Relaxed structures: P4/mmm TaRu(101) on Fm-3m TiC(100)

2 cells of TaRu(101) on 3 of TiC(100), with [010] along [011]; the film is strained by +0.9% and +0.6% in the plane and −0.7% along its normal. The learned potential PET-MAD placed the film on the substrate, for up to three pairs of terminations. DFT then relaxed up to 6 Å on each side of the interface, with the rest of the substrate held and the rest of the film rigid, and the same atoms of each slab alone.

The interface (18 C, 12 Ru, 12 Ta and 18 Ti atoms), relaxed in r2SCAN+rVV10:
60
Lattice="3.0589 0 0 0 9.1767 0 0 0 38.4" pbc="T T F"
C 3.058 0 7.038
C 3.058 3.059 7.038
C 3.058 6.118 7.038
Ti 1.528 1.53 7.139
Ti 1.528 4.589 7.139
Ti 1.528 7.648 7.139
Ti 3.058 0.002 9.228
C 1.528 1.529 9.212
Ti 3.058 3.061 9.228
C 1.528 4.588 9.212
Ti 3.058 6.12 9.228
C 1.528 7.647 9.212
C 3.059 -0.001 11.365
Ti 1.528 1.532 11.373
C 3.059 3.058 11.365
Ti 1.528 4.591 11.373
C 3.059 6.117 11.365
Ti 1.528 7.65 11.373
Ti 3.058 0.02 13.506
C 1.529 1.533 13.543
Ti 3.058 3.06 13.541
C 1.529 4.587 13.543
Ti 3.058 6.099 13.507
C 1.529 7.648 13.533
Ti 1.529 7.647 15.592
Ti 1.529 1.548 15.69
Ti 1.528 4.572 15.691
C 3.058 6.128 15.681
C 3.058 9.168 15.675
C 3.058 3.061 15.761
Ti 3.058 6.158 17.711
Ti 3.058 9.144 17.701
C 1.528 1.466 17.939
Ti 3.058 3.055 17.907
C 1.528 4.648 17.935
C 1.531 7.651 18.038
Ta 1.527 0.985 20.012
Ta 1.526 5.076 20.015
Ru 3.047 7.676 20.188
Ru 3.054 3.016 20.716
Ta 1.524 7.598 22.222
Ru 3.054 5.46 22.39
Ru 3.054 0.664 22.53
Ta 1.525 3.058 22.727
Ta 1.524 5.126 24.637
Ta 1.524 0.442 24.676
Ru 3.053 7.442 24.674
Ru 3.054 2.638 24.904
Ru 3.054 0.435 26.957
Ta 1.525 2.729 26.957
Ru 3.054 5.023 26.957
Ta 1.525 7.318 26.957
Ta 1.524 0.38 29.227
Ru 3.051 2.668 29.203
Ta 1.524 4.968 29.227
Ru 3.051 7.257 29.203
Ru 3.057 0.369 31.251
Ru 3.057 4.957 31.251
Ta 1.526 2.672 31.446
Ta 1.526 7.26 31.446

The strained slab of P4/mmm TaRu(101) alone (12 Ru and 12 Ta atoms), relaxed in r2SCAN+rVV10:
24
Lattice="3.0589 0 0 0 9.1767 0 0 0 25.6" pbc="T T F"
Ta 1.527 0.906 7.189
Ta 1.527 5.494 7.189
Ru 3.055 3.23 7.384
Ru 3.055 7.819 7.383
Ru 3.055 0.944 9.329
Ru 3.055 5.534 9.329
Ta 1.526 3.182 9.458
Ta 1.526 7.771 9.456
Ta 1.524 0.433 11.631
Ta 1.524 5.022 11.631
Ru 3.055 2.671 11.828
Ru 3.055 7.26 11.828
Ru 3.054 0.335 13.938
Ta 1.524 2.629 13.938
Ru 3.054 4.923 13.938
Ta 1.524 7.217 13.938
Ta 1.523 0.279 16.208
Ru 3.051 2.568 16.184
Ta 1.523 4.867 16.208
Ru 3.051 7.156 16.184
Ru 3.056 0.268 18.232
Ru 3.056 4.856 18.232
Ta 1.525 2.571 18.427
Ta 1.525 7.159 18.427
